Relaxed structures: Pa-3 PdAs2(110) on Ia-3 In2O3(110)

3 cells of PdAs2(110) on 2 of In2O3(110), with [1-11] along [001]; the film is strained by −2.5% and −2.5% in the plane and +2.4% along its normal. The learned potential PET-MAD placed the film on the substrate, for up to three pairs of terminations. DFT then relaxed up to 6 Å on each side of the interface, with the rest of the substrate held and the rest of the film rigid, and the same atoms of each slab alone.

The interface (72 As, 96 In, 144 O and 36 Pd atoms), relaxed in r2SCAN+rVV10:
348
Lattice="5.8603 8.2877 0 -11.7205 8.2877 0 0 0 48" pbc="T T F"
O 0.902 1.306 6.881
O -8.47 7.02 6.873
O 0.32 7.02 6.873
O -2.028 9.594 6.881
O -6.302 9.345 6.981
O 2.488 9.345 6.981
In -3.992 3.086 7.097
O -1.945 3.384 7.127
O -5.127 4.838 7.051
In -7.1 5.518 7.147
In 1.691 5.518 7.147
In -6.922 11.373 7.097
O -4.875 11.672 7.127
O -8.057 13.126 7.051
In -1.245 1.299 7.181
O -3.79 7.516 7.171
O 5 7.516 7.171
In -4.175 9.586 7.181
In -10.474 7.495 7.319
In -1.684 7.495 7.319
O 0.865 4.147 8.462
In -7.508 8.443 8.498
In 1.282 8.443 8.498
O -2.065 12.435 8.462
O -8.117 10.607 8.618
O 0.674 10.607 8.618
O -2.239 5.867 8.749
In -4.367 6.233 8.738
O -5.169 14.155 8.749
In -7.297 14.521 8.738
In 1.469 2.082 8.796
In -1.461 10.369 8.796
O -6.5 6.598 8.893
O 2.29 6.598 8.893
In -1.246 4.022 9.045
In -4.176 12.309 9.045
O -9.587 8.3 9.148
O -0.797 8.3 9.148
O -0.659 1.901 9.179
O -3.589 10.189 9.179
In -7.112 5.042 10.382
In 1.678 5.042 10.382
O -3.775 7.529 10.442
O 5.016 7.529 10.442
O -6.718 9.045 10.437
O 2.072 9.045 10.437
O -4.901 4.952 10.457
O -7.832 13.239 10.457
In -1.663 6.976 10.607
In -7.524 11.123 10.645
In 1.266 11.123 10.645
In -4.593 15.264 10.607
O -2.512 3.258 10.709
O -5.442 11.546 10.709
O 1.969 2.919 10.772
O -0.416 5.165 10.758
O -0.962 11.207 10.772
O -3.346 13.452 10.758
In -4.609 9.459 10.869
In 4.182 9.459 10.869
O -6.818 6.181 12.135
O 1.973 6.181 12.135
O -9.481 8.175 12.072
O -0.69 8.175 12.072
In -4.592 6.355 12.154
In 4.199 6.355 12.154
O -0.429 2.224 12.331
O -3.359 10.512 12.331
In -1.465 4.144 12.395
In -7.325 8.288 12.395
In 1.465 8.288 12.395
In -4.395 12.431 12.395
O -2.501 6.064 12.459
O -5.431 14.351 12.459
In -10.059 10.221 12.635
In -1.269 10.221 12.635
O -5.17 8.401 12.718
O 3.62 8.401 12.718
O -7.833 10.394 12.655
O 0.957 10.394 12.655
In -10.059 7.113 13.949
In -1.269 7.113 13.949
O -2.501 3.129 14.026
O -4.903 5.387 14.029
O -5.431 11.416 14.026
O -7.833 13.675 14.029
O -0.429 5.049 14.089
O -3.36 13.336 14.089
In -1.269 1.314 14.189
In -7.129 5.458 14.189
In 1.662 5.458 14.189
In -4.199 9.601 14.189
O 1.973 3.35 14.289
O -7.937 7.533 14.349
O 0.853 7.533 14.349
O -0.957 11.638 14.289
In -4.592 3.247 14.43
O -10.867 9.045 14.353
O -2.077 9.045 14.353
In -7.522 11.534 14.43
In -1.662 4.283 15.743
O -2.24 6.439 15.724
O -5.007 8.286 15.66
O 3.783 8.286 15.66
In -4.592 12.57 15.743
O -5.17 14.727 15.724
O -8.1 10.023 15.92
O 0.69 10.023 15.92
In 1.465 2.072 15.984
O -0.69 2.408 16.047
In -4.395 6.216 15.984
In 4.395 6.216 15.984
In -1.465 10.36 15.984
O -3.62 10.696 16.047
O -6.551 5.992 16.243
O 2.24 5.992 16.243
In -7.129 8.149 16.224
In 1.662 8.149 16.224
O -3.783 4.146 16.307
O -6.714 12.434 16.307
In -1.269 0.897 17.537
In -4.199 9.185 17.537
O 2.077 3.387 17.614
O -0.853 4.899 17.618
O -0.853 11.675 17.614
O -3.783 13.186 17.618
O -10.763 9.082 17.678
O -1.973 9.082 17.678
In -1.662 6.974 17.778
In -7.522 11.118 17.778
In 1.269 11.118 17.778
In -4.592 15.261 17.778
O -3.887 7.044 17.938
O 4.903 7.044 17.938
O -8.361 7.383 17.878
O 0.429 7.383 17.878
O -6.29 9.303 17.941
O 2.501 9.303 17.941
In -7.522 5.319 18.019
In 1.269 5.319 18.019
O -3.62 4.031 19.249
O -6.551 12.319 19.249
O -0.957 2.037 19.313
In 1.269 2.211 19.332
O -3.887 10.325 19.313
In -1.662 10.498 19.332
O -6.29 6.368 19.508
O 2.501 6.368 19.508
In -1.465 4.144 19.572
In -7.325 8.288 19.572
In 1.465 8.288 19.572
O -8.361 10.208 19.636
O 0.429 10.208 19.636
In -4.395 12.431 19.572
In -4.199 6.077 19.813
O -1.973 6.25 19.832
In -7.129 14.364 19.813
O -4.903 14.538 19.832
O 0.69 4.257 19.896
O -2.24 12.545 19.896
In -4.199 2.969 21.126
In -7.129 11.257 21.126
O -8.361 7.272 21.203
O 0.429 7.272 21.203
O -10.763 9.531 21.207
O -1.973 9.531 21.207
O -6.29 9.192 21.267
O 2.501 9.192 21.267
In -1.269 1.314 21.367
In -7.129 5.458 21.367
In 1.662 5.458 21.367
In -4.199 9.601 21.367
O -2.077 3.389 21.526
O -5.007 4.901 21.53
O -3.887 7.494 21.466
O 4.903 7.494 21.466
O -5.007 11.677 21.526
O -7.937 13.189 21.53
In -10.452 7.391 21.607
In -1.662 7.391 21.607
O 0.796 4.177 22.848
O -2.084 12.435 22.825
In -7.528 8.412 22.903
In 1.257 8.431 22.897
O -8.131 10.576 22.875
O 0.714 10.587 22.917
In 1.45 2.076 23.142
O -2.242 5.876 23.115
In -4.4 6.222 23.149
In -1.453 10.372 23.131
O -5.165 14.184 23.125
In -7.314 14.489 23.149
O -6.539 6.54 23.191
O 2.246 6.563 23.2
O -0.714 1.845 23.402
In -1.295 4.002 23.423
O -3.59 10.122 23.429
In -4.193 12.292 23.395
O -9.662 8.292 23.516
O -0.855 8.293 23.462
In -7.127 5.045 24.679
In 1.635 5.054 24.704
O -6.588 9.047 24.678
O -4.864 4.918 24.844
O -3.79 7.516 24.81
O 4.969 7.471 24.848
O 2.038 9.036 24.794
In -7.428 11.127 24.838
O -7.854 13.174 24.779
In -1.697 7.012 24.934
In 1.265 11.108 25.03
O -5.349 11.539 25.049
O 1.813 2.929 25.065
In 4.135 9.387 25.073
O -0.94 11.208 25.069
O -3.348 13.467 25.101
In -4.588 15.258 25.057
O -2.448 3.186 25.15
O -0.502 5.189 25.211
In -4.525 9.494 25.282
O -6.85 6.256 26.36
O 2.081 6.252 26.371
In -4.79 6.4 26.447
O -0.789 8.159 26.399
In 4.178 6.238 26.483
O -9.397 8.097 26.48
In -7.29 8.306 26.594
O -0.346 1.619 26.722
In 1.331 8.208 26.688
O -7.831 10.402 26.742
O -3.306 10.533 26.738
In -4.219 12.462 26.749
In -1.49 4.212 26.829
In -9.934 10.079 26.802
In -1.3 10.162 26.861
O -5.499 14.208 26.85
O -2.72 6.114 26.952
O -5.193 8.422 27.13
O 3.506 8.54 27.093
O 0.868 10.285 27.069
As -1.383 1.265 28.155
As -6.219 11.552 28.387
As -2.518 7.052 28.517
As -5.943 4.528 29.022
As -2.489 13.314 29.128
Pd -6.378 13.976 29.087
Pd -2.056 3.299 29.23
Pd -4.099 8.803 29.206
As 1.617 2.341 29.347
As 1.816 7.121 29.264
Pd -8.044 7.458 29.288
Pd -0.143 10.378 29.267
Pd 1.65 4.742 29.433
As -0.421 7.911 29.52
As -7.798 9.919 29.491
As 4.984 7.999 30.016
As -2.849 5.379 30.22
As -5.836 7.442 30.287
As -4.903 10.883 30.293
As 2.076 10.304 30.396
As -7.909 12.935 30.527
As -1.448 10.57 31.301
Pd 0.725 1.177 31.381
Pd -5.121 5.361 31.356
As -9.36 7.629 31.364
Pd 2.727 8.16 31.366
As -2.928 8.663 31.396
Pd -3.166 12.323 31.366
As -4.955 14.023 31.378
As -0.983 2.98 31.486
As 0.358 4.954 31.469
Pd -1.266 6.807 31.542
Pd -7.073 10.838 31.604
As -4.346 3.256 32.403
As 3.434 6.055 32.442
As -6.306 8.675 32.389
As -7.288 5.321 32.562
As 0.543 8.117 32.612
As -9.303 10.808 32.622
As -0.054 0.239 33.573
Pd -2.201 3.306 33.629
Pd 1.706 4.678 33.592
As -2.053 5.779 33.643
As -4.353 6.356 33.59
Pd -8.064 7.423 33.575
Pd -4.155 8.837 33.59
As 3.505 9.125 33.58
Pd -0.226 10.222 33.568
As -3.934 11.318 33.578
Pd -6.1 14.348 33.605
As -6.244 11.893 33.658
As 0.952 6.802 34.594
As -8.816 9.565 34.594
As -1.002 12.327 34.594
As -0.026 3.348 34.763
As -1.979 8.873 34.763
As -3.933 14.398 34.763
As 2.993 4.424 35.74
As -6.774 7.187 35.74
As 1.039 9.95 35.74
Pd 0.706 1.208 35.783
As -3.382 3.572 35.807
Pd -5.1 5.377 35.758
As 4.432 6.335 35.807
Pd -1.248 6.734 35.783
Pd 2.714 8.14 35.758
As -5.335 9.097 35.807
Pd -7.053 10.902 35.758
Pd -3.201 12.259 35.783
As -0.511 4.596 36.779
As -10.278 7.358 36.779
As -2.465 10.121 36.779
As -1.448 1.134 37.09
As -3.402 6.66 37.09
As -5.355 12.185 37.09
As -5.944 4.348 37.835
Pd 1.715 4.673 37.822
As 1.87 7.111 37.835
Pd -8.052 7.436 37.822
As -7.897 9.873 37.835
Pd -0.238 10.199 37.822
As 1.527 2.253 37.913
As -0.427 7.778 37.913
As -2.38 13.303 37.913
Pd -2.194 3.304 38.08
Pd -4.147 8.829 38.08
Pd -6.101 14.354 38.08
As -3.03 5.395 39.186
As 4.783 8.158 39.186
As -4.984 10.92 39.186
As -5.937 7.447 39.256
As 1.876 10.21 39.256
As -7.891 12.973 39.256
Pd 0.756 1.333 39.992
As 0.497 5.068 39.985
Pd -5.346 5.18 40.023
Pd -1.198 6.858 39.992
As -9.27 7.83 39.985
Pd 2.468 7.942 40.023
As -1.456 10.593 39.985
Pd -7.299 10.705 40.023
Pd -3.151 12.383 39.992
As -0.894 3.064 40.287
As -2.848 8.59 40.287
As -4.801 14.115 40.287
As 2.597 5.706 41.131
As -7.17 8.469 41.131
As 0.643 11.232 41.131

The strained slab of Pa-3 PdAs2(110) alone (72 As and 36 Pd atoms), relaxed in r2SCAN+rVV10:
108
Lattice="5.8603 8.2877 0 -11.7205 8.2877 0 0 0 25.92" pbc="T T F"
As -0.618 1.335 6.506
As -2.571 6.861 6.506
As -4.525 12.386 6.506
As -5.968 4.308 7.409
As 1.846 7.071 7.409
As -7.921 9.833 7.409
As 1.424 2.231 7.642
As -0.53 7.755 7.642
As -2.483 13.281 7.642
Pd -1.937 3.241 7.653
Pd 1.659 4.686 7.695
Pd -8.109 7.448 7.695
Pd -3.89 8.766 7.653
Pd -0.295 10.211 7.695
Pd -5.844 14.291 7.653
As -2.872 5.407 8.441
As 4.942 8.17 8.441
As -4.825 10.932 8.441
As -5.789 7.468 8.505
As 2.025 10.231 8.505
As -7.742 12.994 8.505
Pd -5.138 5.343 9.595
Pd 2.675 8.105 9.595
Pd -7.092 10.868 9.595
As 0.439 4.996 9.72
As -9.328 7.758 9.72
As -1.514 10.521 9.72
Pd 0.723 1.24 9.804
As -0.931 3.046 9.823
Pd -1.231 6.765 9.804
As -2.884 8.572 9.823
Pd -3.184 12.29 9.804
As -4.837 14.097 9.823
As -4.355 3.203 10.575
As 3.459 5.965 10.575
As -6.308 8.728 10.575
As -7.265 5.327 10.871
As 0.548 8.089 10.871
As -9.219 10.852 10.871
As -4.363 6.346 11.849
As 3.451 9.109 11.849
As -6.316 11.871 11.849
As -0.099 0.25 11.915
Pd -2.227 3.307 11.895
Pd 1.741 4.682 11.86
As -2.052 5.775 11.915
Pd -8.026 7.444 11.86
Pd -4.181 8.832 11.895
Pd -0.213 10.207 11.86
As -4.006 11.3 11.915
Pd -6.134 14.357 11.895
As 0.951 6.803 12.873
As -8.816 9.565 12.873
As -1.002 12.328 12.873
As -0.026 3.348 13.042
As -1.98 8.873 13.042
As -3.933 14.398 13.042
As 2.992 4.425 14.02
Pd -5.1 5.378 14.037
As -6.775 7.187 14.02
Pd 2.714 8.14 14.037
As 1.039 9.95 14.02
Pd -7.053 10.903 14.037
Pd 0.706 1.209 14.062
As -3.382 3.573 14.086
As 4.431 6.335 14.086
Pd -1.248 6.734 14.062
As -5.336 9.098 14.086
Pd -3.201 12.259 14.062
As -0.512 4.596 15.058
As -10.279 7.359 15.058
As -2.465 10.121 15.058
As -1.449 1.135 15.369
As -3.402 6.66 15.369
As -5.356 12.185 15.369
As -5.944 4.349 16.114
Pd 1.715 4.674 16.102
As 1.87 7.111 16.114
Pd -8.052 7.436 16.102
As -7.898 9.874 16.114
Pd -0.238 10.199 16.102
As 1.527 2.253 16.192
As -0.427 7.778 16.192
As -2.38 13.303 16.192
Pd -2.194 3.304 16.359
Pd -4.147 8.829 16.359
Pd -6.101 14.354 16.359
As -3.031 5.396 17.466
As -5.938 7.448 17.535
As 4.783 8.158 17.466
As 1.876 10.21 17.535
As -4.984 10.921 17.466
As -7.891 12.973 17.535
Pd 0.756 1.334 18.271
As 0.497 5.068 18.264
Pd -5.346 5.18 18.302
Pd -1.198 6.859 18.271
As -9.27 7.831 18.264
Pd 2.468 7.943 18.302
As -1.456 10.593 18.264
Pd -7.299 10.706 18.302
Pd -3.151 12.384 18.271
As -0.894 3.065 18.566
As -2.848 8.59 18.566
As -4.801 14.115 18.566
As 2.596 5.707 19.41
As -7.171 8.469 19.41
As 0.643 11.232 19.41

The interface (72 As, 96 In, 144 O and 36 Pd atoms), relaxed in r2SCAN+rVV10:
348
Lattice="5.8603 8.2877 0 -11.7205 8.2877 0 0 0 48" pbc="T T F"
O -3.553 4.043 6.813
O -6.483 12.331 6.813
O -0.819 2.082 6.871
O -3.749 10.369 6.871
O -6.125 6.654 7.042
O 2.666 6.654 7.042
O -8.45 10.033 7.043
O 0.341 10.033 7.043
In 1.256 2.319 7.111
In -1.674 10.606 7.111
In -1.455 4.167 7.233
In -7.332 8.286 7.225
In 1.458 8.286 7.225
In -4.385 12.454 7.233
O 0.714 4.318 7.325
O -2.014 6.248 7.345
O -2.216 12.606 7.325
O -4.945 14.536 7.345
In -4.141 6.015 7.402
In -7.071 14.303 7.402
In -7.147 11.259 8.554
In 1.644 11.259 8.554
O -8.372 7.234 8.739
O 0.418 7.234 8.739
In -7.124 5.467 8.814
In 1.667 5.467 8.814
O -6.305 9.247 8.798
O 2.485 9.247 8.798
O -10.742 9.484 8.835
O -1.951 9.484 8.835
In -1.257 1.316 8.889
In -4.188 9.604 8.889
O -5.062 4.884 9.044
O -3.89 7.501 9.037
O 4.901 7.501 9.037
O -7.992 13.172 9.044
O -2.092 3.355 9.12
In -1.678 7.342 9.135
O -5.022 11.643 9.12
In -4.608 15.63 9.135
O 0.862 4.142 10.334
O -2.068 12.43 10.334
O -8.1 10.582 10.394
O 0.691 10.582 10.394
In -7.53 8.429 10.471
In 1.261 8.429 10.471
O -2.258 5.861 10.638
O -5.188 14.149 10.638
In -4.413 6.213 10.698
In 4.378 6.213 10.698
O -6.556 6.554 10.733
O 2.234 6.554 10.733
In -10.249 10.348 10.732
In -1.459 10.348 10.732
In -1.255 3.996 10.947
In -4.185 12.284 10.947
O -0.678 1.843 10.966
O -9.623 8.263 11.019
O -0.832 8.263 11.019
O -3.608 10.131 10.966
In -7.129 5.041 12.239
In 1.662 5.041 12.239
O -3.783 7.531 12.316
O 5.007 7.531 12.316
O -6.713 9.043 12.32
O 2.077 9.043 12.32
O -4.903 4.938 12.38
O -7.833 13.225 12.38
In -1.662 6.974 12.48
In -7.522 11.118 12.48
In 1.269 11.118 12.48
In -4.592 15.261 12.48
O 1.973 2.9 12.64
O -2.501 3.239 12.58
O -0.429 5.159 12.643
O -0.957 11.188 12.64
O -5.431 11.527 12.58
O -3.36 13.447 12.643
In -1.662 1.175 12.72
In -4.592 9.463 12.72
O -6.818 6.181 14.015
O 1.973 6.181 14.015
In -4.592 6.355 14.034
In 4.199 6.355 14.034
O -9.481 8.175 13.951
O -0.69 8.175 13.951
O -0.429 2.224 14.21
O -3.359 10.512 14.21
In -1.465 4.144 14.274
O -2.501 6.064 14.338
In -7.325 8.288 14.274
In 1.465 8.288 14.274
In -4.395 12.431 14.274
O -5.431 14.351 14.338
In -10.059 10.221 14.515
In -1.269 10.221 14.515
O -7.833 10.394 14.534
O 0.957 10.394 14.534
O -5.17 8.401 14.597
O 3.62 8.401 14.597
In -10.059 7.113 15.828
In -1.269 7.113 15.828
O -2.501 3.129 15.905
O -4.903 5.387 15.909
O -5.431 11.416 15.905
O -7.833 13.675 15.909
O -0.429 5.049 15.969
O -3.36 13.336 15.969
In -1.269 1.314 16.069
In -7.129 5.458 16.069
In 1.662 5.458 16.069
In -4.199 9.601 16.069
O 1.973 3.35 16.168
O -7.937 7.533 16.228
O 0.853 7.533 16.228
O -10.867 9.045 16.232
O -2.077 9.045 16.232
O -0.957 11.638 16.168
In -4.592 3.247 16.309
In -7.522 11.534 16.309
O -5.007 8.286 17.54
O 3.783 8.286 17.54
In -1.662 4.283 17.622
O -2.24 6.439 17.603
In -4.592 12.57 17.622
O -5.17 14.727 17.603
O -8.1 10.023 17.799
O 0.69 10.023 17.799
In 1.465 2.072 17.863
O -0.69 2.408 17.927
In -4.395 6.216 17.863
In 4.395 6.216 17.863
In -1.465 10.36 17.863
O -3.62 10.696 17.927
O -6.551 5.992 18.122
O 2.24 5.992 18.122
In -7.129 8.149 18.103
In 1.662 8.149 18.103
O -3.783 4.146 18.186
O -6.714 12.434 18.186
In -1.269 0.897 19.416
In -4.199 9.185 19.416
O 2.077 3.387 19.494
O -0.853 4.899 19.497
O -0.853 11.675 19.494
O -3.783 13.186 19.497
O -10.763 9.082 19.557
O -1.973 9.082 19.557
In -1.662 6.974 19.657
In -7.522 11.118 19.657
In 1.269 11.118 19.657
In -4.592 15.261 19.657
O -3.887 7.044 19.817
O 4.903 7.044 19.817
O -8.361 7.383 19.757
O 0.429 7.383 19.757
O -6.29 9.303 19.821
O 2.501 9.303 19.821
In -7.522 5.319 19.898
In 1.269 5.319 19.898
O -3.62 4.031 21.128
O -6.551 12.319 21.128
O -0.957 2.037 21.192
In 1.269 2.211 21.211
O -3.887 10.325 21.192
In -1.662 10.498 21.211
O -6.29 6.368 21.388
O 2.501 6.368 21.388
In -1.465 4.144 21.451
In -7.325 8.288 21.451
In 1.465 8.288 21.451
O -8.361 10.208 21.515
O 0.429 10.208 21.515
In -4.395 12.431 21.451
In -4.199 6.077 21.692
O -1.973 6.25 21.711
In -7.129 14.364 21.692
O -4.903 14.538 21.711
O 0.69 4.257 21.775
O -2.24 12.545 21.775
In -4.188 2.974 22.98
O 0.418 7.273 23.049
O -10.767 9.477 23.032
In -7.117 11.267 23.001
O -8.352 7.267 23.096
O -6.287 9.21 23.143
O 2.51 9.189 23.111
O -2.016 9.548 23.115
In -1.276 1.29 23.21
In -7.112 5.458 23.22
In 1.67 5.465 23.215
O -3.869 7.505 23.34
In -4.205 9.628 23.26
O -2.077 3.381 23.409
O -4.994 4.909 23.389
O 4.943 7.464 23.362
O -7.924 13.195 23.391
In -1.66 7.389 23.471
O -4.989 11.705 23.462
In -4.579 15.635 23.514
O 0.833 4.152 24.714
In 1.257 8.424 24.75
O -8.156 10.596 24.742
O 0.611 10.556 24.675
O -2.064 12.364 24.68
In -7.516 8.421 24.805
In 1.452 2.069 24.912
O -2.144 5.827 24.976
In -4.328 6.213 25.03
O 2.254 6.583 25.021
O -6.503 6.56 25.069
In -1.497 10.277 25.1
O -5.073 14.163 25.141
In -7.293 14.49 25.065
O -0.666 1.85 25.222
In -1.274 3.958 25.342
O -0.853 8.248 25.337
O -9.641 8.326 25.357
O -3.676 10.227 25.409
In -4.147 12.322 25.393
In -6.86 4.852 26.363
O -4.819 4.818 26.544
In 1.723 5.096 26.451
O -3.622 7.557 26.505
O 2.11 9.082 26.544
O -7.953 13.124 26.541
O 5.001 7.54 26.577
O -6.669 9.208 26.569
In 1.342 11.049 26.652
In -1.648 6.897 26.806
In -7.574 11.084 26.798
In 4.162 9.419 26.928
In -4.68 15.511 26.928
O 1.856 2.782 26.979
O -2.442 3.184 26.965
In -4.627 9.266 27.022
O -2.989 13.545 27.008
O -0.861 11.067 27.084
O -0.209 5.306 27.156
O -5.308 11.659 27.338
As 0.601 2.6 28.298
As -0.224 8.427 28.527
As -8.157 5.903 28.583
As -3.24 5.905 29.222
As -5.462 11.457 29.193
Pd -3.61 3.505 29.343
Pd 0.345 4.842 29.33
Pd -1.366 10.441 29.286
As -7.805 11.986 29.348
Pd 4.026 6.158 29.427
As -5.582 6.642 29.388
Pd -9.479 7.639 29.382
As 4.172 8.559 29.447
Pd -5.438 9.056 29.488
As 1.875 9.348 29.529
As -10.227 9.759 30.229
As -2.314 12.491 30.256
As -5.392 14.563 30.34
As -1.409 3.531 30.44
As -0.356 6.958 30.394
As -3.166 9.082 30.351
As -4.849 3.81 31.421
Pd -4.542 12.497 31.399
Pd -0.721 1.408 31.476
As 1.485 4.562 31.484
Pd -6.508 5.613 31.498
As 2.861 6.504 31.507
Pd -2.602 6.942 31.465
As -8.228 7.405 31.528
As -6.802 9.309 31.516
Pd -8.501 11.075 31.52
As -0.413 10.178 31.558
Pd 1.235 8.349 31.668
As -3.803 10.341 32.387
As -5.778 15.831 32.418
As -1.874 4.81 32.464
As -6.724 12.418 32.633
As -4.784 6.93 32.661
As 3 9.686 32.707
As 0.115 2.394 33.65
Pd 4.211 6.249 33.632
As -1.481 12.902 33.642
As -3.807 13.453 33.637
Pd -3.604 3.513 33.653
Pd 0.277 4.866 33.671
As 0.439 7.33 33.748
Pd -9.486 7.633 33.661
As -1.855 7.952 33.678
Pd -5.544 9.034 33.657
As -9.292 10.107 33.669
Pd -1.672 10.432 33.665
As -4.372 5.624 34.658
As 3.441 8.386 34.658
As -6.326 11.149 34.658
As 2.464 4.931 34.827
As -7.304 7.694 34.827
As 0.51 10.457 34.827
Pd -0.657 1.436 35.822
As -2.332 3.246 35.804
Pd -6.572 5.555 35.847
Pd -2.61 6.961 35.822
Pd 1.242 8.318 35.847
As -4.285 8.771 35.804
Pd -8.525 11.08 35.847
Pd -4.564 12.486 35.822
As -6.238 14.296 35.804
As -0.892 5.156 35.871
As -10.659 7.919 35.871
As -2.846 10.681 35.871
As 1.978 6.179 36.843
As -7.789 8.942 36.843
As 0.025 11.704 36.843
As 1.041 2.718 37.154
As -0.912 8.243 37.154
As -2.866 13.768 37.154
Pd -3.609 3.495 37.886
As -3.454 5.932 37.898
Pd 4.205 6.257 37.886
As 4.359 8.695 37.898
Pd -5.562 9.02 37.886
As -5.408 11.457 37.898
As -5.751 6.599 37.977
As 2.063 9.362 37.977
As -7.704 12.124 37.977
Pd 0.296 4.888 38.144
Pd -9.471 7.65 38.144
Pd -1.658 10.413 38.144
As -1.494 3.506 39.32
As -0.541 6.979 39.25
As -3.448 9.031 39.32
As -10.308 9.742 39.25
As -2.494 12.504 39.25
As -5.401 14.556 39.32
As -4.827 3.889 40.049
As 2.987 6.651 40.049
As -6.78 9.414 40.049
Pd -0.903 1.239 40.087
Pd -6.522 5.68 40.056
Pd -2.856 6.764 40.087
Pd 1.292 8.442 40.056
Pd -8.475 11.205 40.056
Pd -4.809 12.289 40.087
As 1.595 4.648 40.351
As -8.172 7.411 40.351
As -0.358 10.173 40.351
As -2.728 4.528 41.194
As 5.086 7.29 41.194
As -4.681 10.053 41.194
